Relaxed surfaces of VMg2B5 (R-3m)

Miller indices refer to the conventional cell with roughly a = 3.0 Å, c = 58.0 Å. A slab's termination, or an adsorbate's site, needn't be the most stable one. Unless it was free, the lattice is the bulk crystal's, which may come from another functional.

A (0001) slab (10 B, 4 Mg and 2 V atoms), relaxed in r2SCAN:
16
Lattice="3.0327 0 0 -1.5163 2.6264 0 0 0 31.0717" pbc="T T F"
Mg 0 0 7.249
B 1.516 0.875 8.959
B 0 1.751 8.959
Mg 0 0 10.685
B 1.516 0.875 12.522
B 0 1.751 12.522
V 0 0 14.073
B 1.516 0.875 15.536
B 0 1.751 15.536
V 0 0 16.999
B 1.516 0.875 18.55
B 0 1.751 18.55
Mg 0 0 20.387
B 1.516 0.875 22.113
B 0 1.751 22.113
Mg 0 0 23.823

A (0001) slab (10 B, 4 Mg and 2 V atoms), relaxed in RPBE:
16
Lattice="3.0307 0 0 -1.5154 2.6247 0 0 0 31.1293" pbc="T T F"
Mg 0 0 7.108
B 1.515 0.875 8.874
B 0 1.75 8.874
Mg 0 0 10.632
B 1.515 0.875 12.503
B 0 1.75 12.503
V 0 0 14.071
B 1.515 0.875 15.565
B 0 1.75 15.565
V 0 0 17.058
B 1.515 0.875 18.626
B 0 1.75 18.626
Mg 0 0 20.498
B 1.515 0.875 22.256
B 0 1.75 22.256
Mg 0 0 24.021

A (0001) slab with Cl added as an adsorbate (40 B, 1 Cl, 16 Mg and 8 V atoms), relaxed in RPBE with the first 36 atoms held:
65
Lattice="6.0615 0 0 -3.0307 5.2494 0 0 0 31.1293" pbc="T T F"
Mg 0 0 5.858
Mg 3.031 0 5.858
Mg -1.515 2.625 5.858
Mg 1.515 2.625 5.858
B 1.515 0.875 7.624
B 4.546 0.875 7.624
B 0 1.75 7.624
B 3.031 1.75 7.624
B 0 3.5 7.624
B 3.031 3.5 7.624
B -1.515 4.374 7.624
B 1.515 4.374 7.624
Mg 0 0 9.382
Mg 3.031 0 9.382
Mg -1.515 2.625 9.382
Mg 1.515 2.625 9.382
B 1.515 0.875 11.253
B 4.546 0.875 11.253
B 0 1.75 11.253
B 3.031 1.75 11.253
B 0 3.5 11.253
B 3.031 3.5 11.253
B -1.515 4.374 11.253
B 1.515 4.374 11.253
V 0 0 12.821
V 3.031 0 12.821
V -1.515 2.625 12.821
V 1.515 2.625 12.821
B 1.515 0.875 14.315
B 4.546 0.875 14.315
B 0 1.75 14.315
B 3.031 1.75 14.315
B 0 3.5 14.315
B 3.031 3.5 14.315
B -1.515 4.374 14.315
B 1.515 4.374 14.315
V 0 0.004 15.809
V 3.031 0 15.811
V -1.512 2.623 15.809
V 1.512 2.623 15.809
B 1.516 0.875 17.38
B 4.546 0.875 17.38
B 0 1.75 17.375
B 3.031 1.75 17.381
B 0 3.5 17.38
B 3.031 3.5 17.382
B -1.516 4.374 17.381
B 1.516 4.374 17.381
Mg 1.517 2.626 19.244
Mg 4.544 2.626 19.244
Mg 3.031 5.247 19.244
Mg 3.031 0 19.254
B 1.512 0.877 21.012
B 4.55 0.877 21.012
B 0 1.75 20.982
B 3.031 1.758 21.021
B 0 3.495 21.012
B 3.031 3.5 21.007
B -1.522 4.371 21.021
B 1.522 4.371 21.021
Mg 0 0.024 22.747
Mg 3.031 0 22.692
Mg -1.494 2.613 22.747
Mg 1.494 2.613 22.747
Cl 3.031 3.5 24.588

A (0001) slab with Cl added as an adsorbate (40 B, 1 Cl, 16 Mg and 8 V atoms), relaxed in RPBE with the first 36 atoms held:
65
Lattice="6.0615 0 0 -3.0307 5.2494 0 0 0 31.1293" pbc="T T F"
Mg 0 0 5.858
Mg 3.031 0 5.858
Mg -1.515 2.625 5.858
Mg 1.515 2.625 5.858
B 1.515 0.875 7.624
B 4.546 0.875 7.624
B 0 1.75 7.624
B 3.031 1.75 7.624
B 0 3.5 7.624
B 3.031 3.5 7.624
B -1.515 4.374 7.624
B 1.515 4.374 7.624
Mg 0 0 9.382
Mg 3.031 0 9.382
Mg -1.515 2.625 9.382
Mg 1.515 2.625 9.382
B 1.515 0.875 11.253
B 4.546 0.875 11.253
B 0 1.75 11.253
B 3.031 1.75 11.253
B 0 3.5 11.253
B 3.031 3.5 11.253
B -1.515 4.374 11.253
B 1.515 4.374 11.253
V 0 0 12.821
V 3.031 0 12.821
V -1.515 2.625 12.821
V 1.515 2.625 12.821
B 1.515 0.875 14.315
B 4.546 0.875 14.315
B 0 1.75 14.315
B 3.031 1.75 14.315
B 0 3.5 14.315
B 3.031 3.5 14.315
B -1.515 4.374 14.315
B 1.515 4.374 14.315
V -0.002 0.003 15.807
V 3.034 0.002 15.81
V -1.514 2.622 15.807
V 1.512 2.623 15.81
B 1.516 0.874 17.38
B 4.547 0.875 17.376
B -0.001 1.749 17.376
B 3.03 1.75 17.38
B 0 3.5 17.38
B 3.031 3.5 17.379
B -1.516 4.374 17.379
B 1.516 4.374 17.38
Mg -1.516 2.626 19.24
Mg 1.517 2.626 19.248
Mg -3.03 5.248 19.24
Mg -0.002 5.248 19.248
B 1.51 0.869 21.017
B 4.546 0.875 20.989
B 0 1.75 20.989
B 3.036 1.756 21.017
B -0.008 3.498 21.017
B 3.03 3.499 21.011
B -1.514 4.375 21.011
B 1.523 4.376 21.017
Mg -0.015 0.026 22.727
Mg 3.039 0.005 22.726
Mg -1.5 2.598 22.727
Mg 1.507 2.62 22.726
Cl -2.273 3.937 24.646

A (0001) slab with Cl added as an adsorbate (40 B, 1 Cl, 16 Mg and 8 V atoms), relaxed in RPBE with the first 36 atoms held:
65
Lattice="6.0615 0 0 -3.0307 5.2494 0 0 0 31.1293" pbc="T T F"
Mg 0 0 5.858
Mg 3.031 0 5.858
Mg -1.515 2.625 5.858
Mg 1.515 2.625 5.858
B 1.515 0.875 7.624
B 4.546 0.875 7.624
B 0 1.75 7.624
B 3.031 1.75 7.624
B 0 3.5 7.624
B 3.031 3.5 7.624
B -1.515 4.374 7.624
B 1.515 4.374 7.624
Mg 0 0 9.382
Mg 3.031 0 9.382
Mg -1.515 2.625 9.382
Mg 1.515 2.625 9.382
B 1.515 0.875 11.253
B 4.546 0.875 11.253
B 0 1.75 11.253
B 3.031 1.75 11.253
B 0 3.5 11.253
B 3.031 3.5 11.253
B -1.515 4.374 11.253
B 1.515 4.374 11.253
V 0 0 12.821
V 3.031 0 12.821
V -1.515 2.625 12.821
V 1.515 2.625 12.821
B 1.515 0.875 14.315
B 4.546 0.875 14.315
B 0 1.75 14.315
B 3.031 1.75 14.315
B 0 3.5 14.315
B 3.031 3.5 14.315
B -1.515 4.374 14.315
B 1.515 4.374 14.315
V 0 0 15.804
V 3.031 0 15.811
V -1.515 2.625 15.811
V 1.515 2.625 15.811
B 1.513 0.874 17.38
B 4.548 0.874 17.38
B 0 1.748 17.38
B 3.031 1.75 17.379
B 0 3.5 17.379
B 3.031 3.502 17.38
B -1.517 4.376 17.38
B 1.517 4.376 17.38
Mg 0 0 19.239
Mg 3.031 0 19.242
Mg -1.515 2.625 19.242
Mg 1.515 2.625 19.242
B 1.519 0.877 21.003
B 4.543 0.877 21.003
B 3.031 1.75 21.004
B 0 1.754 21.003
B 0 3.5 21.004
B 3.031 3.495 21.003
B -1.512 4.372 21.003
B 1.512 4.372 21.003
Mg 0 0 22.615
Mg 3.031 0 22.743
Mg -1.515 2.625 22.743
Mg 1.515 2.625 22.743
Cl 0 0 24.909

A (0001) slab with OH added as an adsorbate (40 B, 1 H, 16 Mg, 1 O and 8 V atoms), relaxed in RPBE with the first 36 atoms held:
66
Lattice="6.0615 0 0 -3.0307 5.2494 0 0 0 31.1293" pbc="T T F"
Mg 0 0 5.858
Mg 3.031 0 5.858
Mg -1.515 2.625 5.858
Mg 1.515 2.625 5.858
B 1.515 0.875 7.624
B 4.546 0.875 7.624
B 0 1.75 7.624
B 3.031 1.75 7.624
B 0 3.5 7.624
B 3.031 3.5 7.624
B -1.515 4.374 7.624
B 1.515 4.374 7.624
Mg 0 0 9.382
Mg 3.031 0 9.382
Mg -1.515 2.625 9.382
Mg 1.515 2.625 9.382
B 1.515 0.875 11.253
B 4.546 0.875 11.253
B 0 1.75 11.253
B 3.031 1.75 11.253
B 0 3.5 11.253
B 3.031 3.5 11.253
B -1.515 4.374 11.253
B 1.515 4.374 11.253
V 0 0 12.821
V 3.031 0 12.821
V -1.515 2.625 12.821
V 1.515 2.625 12.821
B 1.515 0.875 14.315
B 4.546 0.875 14.315
B 0 1.75 14.315
B 3.031 1.75 14.315
B 0 3.5 14.315
B 3.031 3.5 14.315
B -1.515 4.374 14.315
B 1.515 4.374 14.315
V 0 0.004 15.809
V 3.031 0 15.81
V -1.512 2.623 15.809
V 1.512 2.623 15.809
B 1.517 0.875 17.382
B 4.546 0.875 17.382
B 0.001 1.75 17.379
B 3.031 1.75 17.381
B 0.001 3.501 17.382
B 3.031 3.5 17.38
B -1.515 4.375 17.382
B 1.516 4.375 17.382
Mg 0.001 0 19.245
Mg -1.515 2.625 19.245
Mg 1.516 2.625 19.245
Mg 3.031 0 19.258
B 1.511 0.878 21.026
B 4.551 0.878 21.027
B 0.001 1.75 20.994
B 3.031 1.758 21.017
B 0.001 3.495 21.026
B 3.031 3.5 20.973
B -1.522 4.371 21.017
B 1.523 4.371 21.018
Mg 3.031 0 22.715
Mg -1.516 2.626 22.79
Mg 1.517 2.626 22.79
Mg -3.03 5.249 22.79
O 3.032 3.5 23.934
H 3.032 3.499 24.904

A (0001) slab with OH added as an adsorbate (40 B, 1 H, 16 Mg, 1 O and 8 V atoms), relaxed in RPBE with the first 36 atoms held:
66
Lattice="6.0615 0 0 -3.0307 5.2494 0 0 0 31.1293" pbc="T T F"
Mg 0 0 5.858
Mg 3.031 0 5.858
Mg -1.515 2.625 5.858
Mg 1.515 2.625 5.858
B 1.515 0.875 7.624
B 4.546 0.875 7.624
B 0 1.75 7.624
B 3.031 1.75 7.624
B 0 3.5 7.624
B 3.031 3.5 7.624
B -1.515 4.374 7.624
B 1.515 4.374 7.624
Mg 0 0 9.382
Mg 3.031 0 9.382
Mg -1.515 2.625 9.382
Mg 1.515 2.625 9.382
B 1.515 0.875 11.253
B 4.546 0.875 11.253
B 0 1.75 11.253
B 3.031 1.75 11.253
B 0 3.5 11.253
B 3.031 3.5 11.253
B -1.515 4.374 11.253
B 1.515 4.374 11.253
V 0 0 12.821
V 3.031 0 12.821
V -1.515 2.625 12.821
V 1.515 2.625 12.821
B 1.515 0.875 14.315
B 4.546 0.875 14.315
B 0 1.75 14.315
B 3.031 1.75 14.315
B 0 3.5 14.315
B 3.031 3.5 14.315
B -1.515 4.374 14.315
B 1.515 4.374 14.315
V 0.001 0 15.808
V 3.029 0 15.808
V -1.515 2.628 15.809
V 1.515 2.622 15.809
B 1.515 0.875 17.379
B 4.546 0.875 17.38
B -0.001 1.75 17.382
B 3.031 1.75 17.382
B 0.001 3.499 17.382
B 3.03 3.499 17.382
B -1.515 4.375 17.379
B 1.515 4.375 17.38
Mg 3.031 0 19.243
Mg 6.061 0 19.243
Mg -1.516 2.624 19.251
Mg 1.515 2.625 19.251
B 1.515 0.874 20.999
B 4.546 0.876 20.994
B -0.003 1.742 21.025
B 3.033 1.743 21.024
B 0.003 3.507 21.024
B 3.027 3.507 21.025
B -1.516 4.375 20.999
B 1.515 4.373 20.994
Mg 0.028 0 22.76
Mg 3.002 0 22.759
Mg 1.515 2.636 22.752
Mg 4.545 2.613 22.752
O 4.545 0 24.024
H 4.544 0 24.991
